Relaxed surfaces of Ca5Ir3O12 (P-62m)

Miller indices refer to the conventional cell with roughly a = 9.3 Å, c = 3.2 Å. A slab's termination, or an adsorbate's site, needn't be the most stable one. Unless it was free, the lattice is the bulk crystal's, which may come from another functional.

A (10-10) slab with O added as an adsorbate (10 Ca, 6 Ir and 25 O atoms), relaxed in RPBE with the first 24 atoms held:
41
Lattice="6.4959 0 0 0 9.5835 0 0 0 22.5923" pbc="T T F"
O 0 2.497 6.28
O 3.248 2.497 6.28
O 1.624 4.974 6.515
O 4.872 4.974 6.515
Ir 1.624 3.203 7.218
Ir 4.872 3.203 7.218
Ca 0 0.057 7.719
Ca 3.248 0.057 7.719
Ca 0 6.084 7.703
Ca 3.248 6.084 7.703
O 1.624 7.926 7.931
O 4.872 7.926 7.931
O 1.624 1.547 8.42
O 4.872 1.547 8.42
O 0 3.821 8.352
O 3.248 3.821 8.352
Ca 0 2.234 10.046
Ca 3.248 2.234 10.046
O 0 6.68 10.046
O 3.248 6.68 10.046
Ir 1.624 7.924 10.046
Ir 4.872 7.924 10.046
O 0 9.186 10.046
O 3.248 9.186 10.046
O 1.638 1.551 11.704
O 4.858 1.551 11.704
O 3.248 3.891 11.652
O 0 3.753 11.823
O 1.623 7.912 12.158
O 4.873 7.912 12.158
Ca 0 0.004 12.353
Ca 3.248 0.026 12.358
Ca 0 6.041 12.356
Ca 3.248 6.101 12.397
Ir 1.696 3.21 12.911
Ir 4.8 3.21 12.911
O 1.61 4.992 13.577
O 4.885 4.991 13.577
O 3.248 2.566 13.837
O 0.71 2.278 14.266
O 5.786 2.278 14.266

A (10-10) slab with CO added as an adsorbate (1 C, 10 Ca, 6 Ir and 25 O atoms), relaxed in RPBE with the first 24 atoms held:
42
Lattice="6.4959 0 0 0 9.5835 0 0 0 22.5923" pbc="T T F"
O 0 2.497 6.28
O 3.248 2.497 6.28
O 1.624 4.974 6.515
O 4.872 4.974 6.515
Ir 1.624 3.203 7.218
Ir 4.872 3.203 7.218
Ca 0 0.057 7.719
Ca 3.248 0.057 7.719
Ca 0 6.084 7.703
Ca 3.248 6.084 7.703
O 1.624 7.926 7.931
O 4.872 7.926 7.931
O 1.624 1.547 8.42
O 4.872 1.547 8.42
O 0 3.821 8.352
O 3.248 3.821 8.352
Ca 0 2.234 10.046
Ca 3.248 2.234 10.046
O 0 6.68 10.046
O 3.248 6.68 10.046
Ir 1.624 7.924 10.046
Ir 4.872 7.924 10.046
O 0 9.186 10.046
O 3.248 9.186 10.046
O 4.859 1.537 11.649
O 3.286 3.86 11.69
O 1.587 1.564 11.79
O 0.043 3.85 11.792
O 1.64 7.913 12.161
O 4.878 7.874 12.198
Ca 6.485 0.004 12.318
Ca 3.279 6.146 12.311
Ca 3.236 0.071 12.37
Ca 0.057 6.116 12.356
Ir 4.886 3.198 12.841
Ir 1.731 3.331 12.889
O 1.703 5.136 13.551
O 3.264 2.617 13.814
O 5.255 4.791 14.139
O 6.468 2.897 14.217
C 6.119 4.088 14.924
O 6.49 4.358 16.031

A (10-10) slab with CO added as an adsorbate (1 C, 10 Ca, 6 Ir and 25 O atoms), relaxed in RPBE with the first 24 atoms held:
42
Lattice="6.4959 0 0 0 9.5835 0 0 0 22.5923" pbc="T T F"
O 0 2.497 6.28
O 3.248 2.497 6.28
O 1.624 4.974 6.515
O 4.872 4.974 6.515
Ir 1.624 3.203 7.218
Ir 4.872 3.203 7.218
Ca 0 0.057 7.719
Ca 3.248 0.057 7.719
Ca 0 6.084 7.703
Ca 3.248 6.084 7.703
O 1.624 7.926 7.931
O 4.872 7.926 7.931
O 1.624 1.547 8.42
O 4.872 1.547 8.42
O 0 3.821 8.352
O 3.248 3.821 8.352
Ca 0 2.234 10.046
Ca 3.248 2.234 10.046
O 0 6.68 10.046
O 3.248 6.68 10.046
Ir 1.624 7.924 10.046
Ir 4.872 7.924 10.046
O 0 9.186 10.046
O 3.248 9.186 10.046
O 1.667 1.524 11.624
O 4.829 1.524 11.624
O 0 3.756 11.796
O 3.248 3.965 11.967
Ca 0 6.096 12.197
O 1.627 7.857 12.203
O 4.869 7.857 12.203
Ca 0 0.064 12.413
Ca 3.248 0.062 12.398
Ca 3.248 6.202 12.393
Ir 1.606 3.074 12.899
Ir 4.889 3.074 12.899
O 0 2.156 13.741
O 3.248 2.375 13.803
O 1.163 4.869 13.997
O 5.333 4.869 13.997
C 0 4.904 14.755
O 0 5.102 15.946

A (10-10) slab (10 Ca, 6 Ir and 24 O atoms), relaxed in RPBE with the first 24 atoms held:
40
Lattice="6.4959 0 0 0 9.5835 0 0 0 22.5923" pbc="T T F"
O 0 2.497 6.28
O 3.248 2.497 6.28
O 1.624 4.974 6.515
O 4.872 4.974 6.515
Ir 1.624 3.203 7.218
Ir 4.872 3.203 7.218
Ca 0 0.057 7.719
Ca 3.248 0.057 7.719
Ca 0 6.084 7.703
Ca 3.248 6.084 7.703
O 1.624 7.926 7.931
O 4.872 7.926 7.931
O 1.624 1.547 8.42
O 4.872 1.547 8.42
O 0 3.821 8.352
O 3.248 3.821 8.352
Ca 0 2.234 10.046
Ca 3.248 2.234 10.046
O 0 6.68 10.046
O 3.248 6.68 10.046
Ir 1.624 7.924 10.046
Ir 4.872 7.924 10.046
O 0 9.186 10.046
O 3.248 9.186 10.046
O 1.624 1.547 11.673
O 4.873 1.547 11.673
O 0 3.824 11.737
O 3.249 3.823 11.737
O 1.624 7.927 12.162
O 4.872 7.928 12.162
Ca 0.001 0.058 12.374
Ca 3.248 0.06 12.375
Ca 0.001 6.087 12.387
Ca 3.249 6.086 12.388
Ir 1.625 3.206 12.872
Ir 4.873 3.206 12.872
O 1.625 4.976 13.576
O 4.872 4.976 13.576
O 0.001 2.5 13.811
O 3.249 2.499 13.811

A (10-10) slab (10 Ca, 6 Ir and 24 O atoms, net moment 4.7 μB), relaxed in r2SCAN:
40
Lattice="3.2049 0 0 0 9.3926 0 0 0 30.6697" pbc="T T F"
O 0 2.261 7.686
O 1.602 4.788 7.787
Ir 1.602 3.106 8.58
Ca 0 0.122 8.88
Ca 0 5.962 8.948
O 1.602 7.78 9.121
O 0 3.743 9.687
O 1.602 1.499 9.751
O 0 6.562 11.187
Ir 1.602 7.806 11.187
O 0 9.033 11.204
Ca 0 2.081 11.359
O 0 3.796 12.926
O 1.602 1.502 13.008
O 1.602 7.755 13.15
Ca 0 6.071 13.549
Ir 1.602 3.175 14.016
Ca 0 9.371 13.973
O 1.602 4.9 14.9
O 0 2.594 15.089
O 0 7.291 15.581
O 1.602 0.204 15.77
Ca 0 4.675 16.697
Ir 1.602 7.871 16.654
Ca 0 1.374 17.121
O 1.602 3.059 17.52
O 1.602 6.199 17.662
O 0 8.492 17.743
Ca 0 6.777 19.311
O 0 1.866 19.483
Ir 1.602 3.109 19.482
O 0 4.336 19.466
O 1.602 6.196 20.919
O 0 8.439 20.983
O 1.602 3.083 21.549
Ca 0 1.266 21.721
Ca 0 4.818 21.79
Ir 1.602 7.802 22.089
O 1.602 0.091 22.883
O 0 6.957 22.984

A (11-21) slab (20 Ca, 12 Ir and 48 O atoms, net moment 6.5 μB), relaxed in r2SCAN with the first 32 atoms held:
80
Lattice="9.9243 0 0 -3.4097 9.3202 0 0 0 24.9109" pbc="T T F"
Ca 5.248 7.508 10.443
O 1.916 2.742 10.532
Ca 3.568 1.059 10.827
Ca -0.232 3.715 10.827
Ir 7.493 1.231 11.136
Ir 3.027 4.33 11.149
Ir -1.418 7.46 11.136
O 4.595 3.176 11.182
O 1.404 5.406 11.182
Ca 6.515 4.587 11.582
Ca 2.07 7.694 11.582
O 4.123 5.899 11.783
O 9.197 1.774 12.106
O 6.883 6.925 12.07
O 4.138 8.843 12.07
O -1.493 9.246 12.106
O 4.595 0.253 12.816
O 6.853 2.165 12.804
O -1.341 4.402 12.816
O -0.321 7.179 12.804
Ca 6.283 8.989 13.09
O 2.951 4.222 13.179
Ca 4.603 2.539 13.474
Ca 0.803 5.196 13.474
Ir 8.528 2.712 13.783
O 5.63 4.656 13.829
Ir 4.062 5.811 13.796
O 2.438 6.887 13.829
Ir -0.383 8.941 13.783
Ca 7.55 6.068 14.229
Ca 3.105 9.175 14.229
O 5.158 7.38 14.43
O 6.353 5.564 7.004
O -0.988 6.623 7.533
O 1.587 8.309 7.489
O 1.04 1.324 7.614
O 6.544 1.429 7.595
Ca 4.22 5.873 7.946
Ca -0.743 8.876 7.963
Ca 8.734 1.98 8.119
Ir 7.377 6.085 8.417
Ir 2.895 9.095 8.487
O 3.526 1.612 8.597
Ir 1.891 2.659 8.58
O 0.292 3.754 8.562
Ca 0.835 6.117 8.944
Ca 5.449 2.921 9.002
O 3.036 4.327 9.063
O 3.123 7.297 9.332
O 8.148 0.261 9.472
O 5.802 5.432 9.467
O -2.508 7.782 9.464
O 7.557 2.904 10.076
O -1.375 5.734 10.105
O 0.139 8.098 10.109
O 5.846 0.656 10.173
O 8.629 1.018 14.754
O 2.99 1.387 14.792
O 0.274 3.283 14.79
O -2.013 8.46 14.753
O 5.693 1.751 15.382
O -0.313 5.947 15.387
O 7.897 3.665 15.463
O 0.731 8.677 15.46
O 4.005 5.732 15.84
Ca 0.888 1.269 15.987
Ca 5.69 4.123 16.196
Ca 1.916 6.76 16.198
Ir 4.132 1.177 16.445
Ir -0.311 4.281 16.446
Ir 5.198 7.436 16.355
O 6.704 6.221 16.461
O 3.544 8.436 16.463
Ca 7.623 1.32 16.808
Ca -1.393 7.615 16.809
O 6.172 8.817 17.116
O 2.65 0.489 17.361
O -0.448 2.652 17.361
O 4.877 2.284 17.672
O 0.486 5.352 17.67

A (10-11) slab (20 Ca, 12 Ir and 48 O atoms, net moment 7.4 μB), relaxed in r2SCAN with the first 33 atoms held:
80
Lattice="9.3926 0 0 4.6963 8.7428 0 0 0 27.7744" pbc="T T F"
O 10.324 3.85 11.505
Ir 6.254 7.995 11.594
O 4.539 7.136 11.933
Ca 2.677 2.35 12.096
O 5.053 2.35 12.096
O 7.53 2.35 12.096
O 9.235 6.306 12.26
Ir 10.95 5.447 12.598
O 0.931 0.849 12.687
Ca 8.054 0.193 12.946
O 6.335 4.749 12.873
O 3.215 4.495 12.973
Ca 9.393 8.57 13.09
O 6.866 7.596 13.474
Ir 6.277 2.937 13.587
O 11.562 7.021 13.7
Ca 4.696 6.047 14.084
O 3.215 1.379 14.201
Ca 8.054 5.681 14.228
O 6.335 1.126 14.301
O 10.324 5.025 14.487
Ir 1.558 0.427 14.576
O 4.539 8.311 14.915
Ca 2.677 3.525 15.078
O 5.053 3.525 15.078
O 7.53 3.525 15.078
O 9.235 7.481 15.241
Ir 10.95 6.622 15.58
O 10.324 2.024 15.669
Ca 8.054 1.368 15.928
O 6.335 5.923 15.855
O 3.215 5.67 15.955
Ca 4.696 1.002 16.072
O 6.636 5.099 7.557
O 10.613 2.986 8.213
Ca 8.209 3.405 8.283
O 7.869 7.651 8.26
Ca 4.803 3.776 8.356
Ir 6.382 6.593 8.678
O 4.589 5.895 9.039
Ca 2.67 1.077 9.066
O 5.038 1.383 9.184
O 7.781 1.363 9.408
O 9.175 5.043 9.36
Ir 10.888 4.138 9.641
O 5.684 8.347 9.671
O 6.402 3.626 9.902
Ca 12.859 7.754 9.903
O 3.239 3.271 9.979
Ca 9.334 7.262 10.109
Ir 6.297 1.755 10.545
O 6.887 6.419 10.547
O 11.502 5.813 10.676
O 3.226 0.192 11.175
Ca 4.681 4.85 11.181
O 11.04 8.648 11.226
Ca 8.056 4.455 11.299
O 2.128 0.066 16.499
Ir 6.273 4.105 16.546
O 11.564 8.172 16.654
Ca 4.611 7.325 17.06
O 6.355 2.279 17.337
O 3.253 2.614 17.295
Ca 8.119 6.906 17.283
Ir 1.489 1.737 17.538
O 10.322 6.197 17.453
O 9.192 0.807 17.829
O 5.008 4.839 17.995
O 7.445 4.636 18.107
Ca 2.568 4.741 18.151
O 9.285 8.668 18.181
Ir 11.064 7.91 18.518
O 10.536 2.911 18.935
O 12.551 6.851 18.886
Ca 4.895 1.962 19.069
Ca 8.175 2.377 19.104
Ir 6.06 5.028 19.561
O 6.678 0.57 19.673
O 6.461 3.367 20.258
O 5.91 6.327 20.637

A (21-31) slab (25 Ca, 15 Ir and 60 O atoms, net moment 8.6 μB), relaxed in r2SCAN with the first 33 atoms held:
100
Lattice="9.9243 0 0 -2.3747 11.1206 0 0 0 25.9603" pbc="T T F"
Ir 5.097 8.869 11.018
O 1.404 0.488 11.295
O 6.665 7.756 11.324
O 6.193 10.544 11.26
O 5.63 3.238 11.389
Ca -1.34 9.222 11.377
Ca 5.638 5.615 11.484
Ir -0.361 5.857 11.743
Ca 0.803 2.736 11.794
O 4.123 0.91 11.947
Ir 4.062 2.854 12.478
O 1.342 6.615 12.556
O 0.729 9.336 12.62
Ca 7.55 3.187 12.856
O 6.883 0.87 13.012
O 3.986 4.82 12.996
O 5.021 9.248 13.015
O -0.306 4.42 13.057
O -1.002 7.16 13.141
Ca 2.873 10.264 13.07
Ir 6.132 10.938 13.236
O 9.603 1.492 13.479
O 2.438 2.557 13.513
O 7.7 9.824 13.543
Ca 2.07 0.17 13.595
O 6.665 5.306 13.608
Ca 6.673 7.684 13.702
Ca 1.838 4.804 14.013
Ir 0.674 7.925 13.961
O 5.158 2.979 14.166
Ir 5.097 4.923 14.697
O 4.138 0.284 14.839
O 2.377 8.683 14.775
O -0.041 9.408 6.554
Ir -0.438 10.01 8.092
O 3.137 5.128 8.222
O 8.653 5.329 8.309
O -0.233 2.805 8.451
Ca 0.927 5.755 8.528
Ca 3.443 10.034 8.475
O 1.955 0.711 8.578
O 7.403 0.255 8.716
O 2.338 7.665 8.659
O 6.933 3.212 8.944
Ir 3.921 6.639 8.981
O -1.876 9.28 9.023
Ca 4.634 3.448 9.08
O 5.059 8.33 9.052
O 4.576 1.085 9.217
O 5.512 5.625 9.227
Ca 7.403 7.014 9.192
Ca 9.434 0.57 9.299
Ir 8.567 3.792 9.457
O 0.596 9.992 9.795
Ir 3.039 0.812 10.276
O 0.36 4.576 10.389
O -0.308 7.212 10.387
Ca 6.57 1.138 10.573
O 8.612 2.385 10.844
O 2.99 2.775 10.755
Ca 1.765 8.185 10.84
O 3.444 9.868 10.808
O 7.897 5.096 10.936
O 3.978 7.21 10.874
Ca 8.593 5.379 15.068
O 8.42 0.188 15.236
Ca 6.338 1.219 15.243
O 4.969 6.832 15.178
O 7.904 2.979 15.299
O 0.723 6.484 15.272
O 0.059 9.209 15.376
Ir 9.524 1.865 15.46
Ca 3.081 2.248 15.735
O 0.687 3.523 15.667
O 3.446 4.599 15.742
O 1.205 0.807 15.763
O 7.636 7.427 15.859
Ca 7.685 9.787 16.052
Ca 2.779 6.875 16.247
Ir 1.743 9.996 16.179
O 6.081 5.091 16.471
Ir 5.954 7.154 16.846
O 3.418 10.829 16.988
O -0.81 5.142 17.421
Ca -0.294 7.738 17.377
O 3.605 0.272 17.491
O -0.417 2.298 17.471
Ca 7.517 3.551 17.53
Ir 0.776 4.062 17.53
O 1.898 8.567 17.513
O 6.05 8.83 17.587
O 2.284 2.916 17.887
Ir 5.138 1.332 18
Ca 3.981 4.561 18.01
O 1.78 5.52 18.038
O 4.348 6.843 17.953
O -1.172 9.685 17.963
Ca 1.41 0.692 18.12
Ca 3.944 9.076 18.333
O 5.594 2.934 18.707
